Relaxed point defects in TiO2 (P21/m)

Each is one defect in a periodic cell, named by the atoms that it adds and removes. Nearby atoms may have rearranged, and its site needn't be the most stable one. Unless it was free, the lattice is the bulk crystal's, which may come from another functional.

One interstitial He atom (HeO48Ti24), relaxed in r2SCAN with the lattice free:
73
Lattice="4.9163 5.9337 0.034 -4.9163 5.9337 -0.034 14.2753 0 14.6806" pbc="T T T"
O -1.048 8.137 0.343
O -0.926 2.241 0.358
O -0.926 5.176 0.358
O 3.868 5.214 0.377
Ti -0.062 9.642 1.24
He 2.35 9.642 1.247
Ti 0.184 3.709 1.283
Ti 0.066 6.668 1.261
Ti 4.982 6.683 1.295
O 0.819 2.2 2.24
O 0.819 5.217 2.24
O 0.702 8.178 2.235
O 5.619 5.173 2.269
O 3.621 3.709 2.909
O -1.241 6.652 2.876
O 3.675 6.699 2.91
O 3.76 9.642 2.925
Ti 4.338 2.22 3.881
Ti 4.338 5.197 3.881
Ti 4.356 8.157 3.924
Ti 4.356 11.128 3.924
O 5.378 3.709 4.777
O 0.474 6.688 4.759
O 5.39 6.663 4.793
O 5.403 9.642 4.82
O 2.923 5.198 5.128
O 2.932 8.165 5.13
O 7.848 5.186 5.164
O 7.84 8.153 5.162
Ti 6.776 3.709 6.032
Ti 1.878 6.669 6.009
Ti 6.794 6.682 6.043
Ti 6.811 9.642 6.044
O 6.152 2.227 7.047
O 6.152 5.19 7.047
O 11.075 5.195 7.089
O 6.159 8.156 7.055
O 8.149 3.709 7.627
O 3.235 6.675 7.596
O 8.151 6.676 7.63
O 8.155 9.642 7.636
Ti 7.511 2.229 8.633
Ti 7.511 5.188 8.633
Ti 7.517 8.156 8.642
Ti 12.434 5.195 8.676
O 6.47 3.709 9.523
O 6.468 6.68 9.526
O 11.382 3.709 9.562
O 11.384 6.671 9.56
O 8.922 2.22 9.866
O 8.922 5.197 9.866
O 13.845 5.188 9.916
O 8.929 8.163 9.882
Ti 9.96 0.742 10.775
Ti 9.95 3.709 10.763
Ti 9.96 6.676 10.775
Ti 9.967 9.642 10.786
O 10.575 2.233 11.787
O 10.575 5.184 11.787
O 15.547 5.199 11.811
O 10.631 8.152 11.777
O 13.543 3.709 12.428
O 13.497 6.645 12.409
O 8.581 6.706 12.375
O 13.441 9.642 12.382
Ti 9.207 5.185 13.344
Ti 14.235 2.219 13.403
Ti 14.235 5.198 13.403
Ti 14.123 8.166 13.378
O 15.311 3.709 14.315
O 10.318 6.637 14.275
O 15.234 6.714 14.309
O 15.125 9.642 14.273
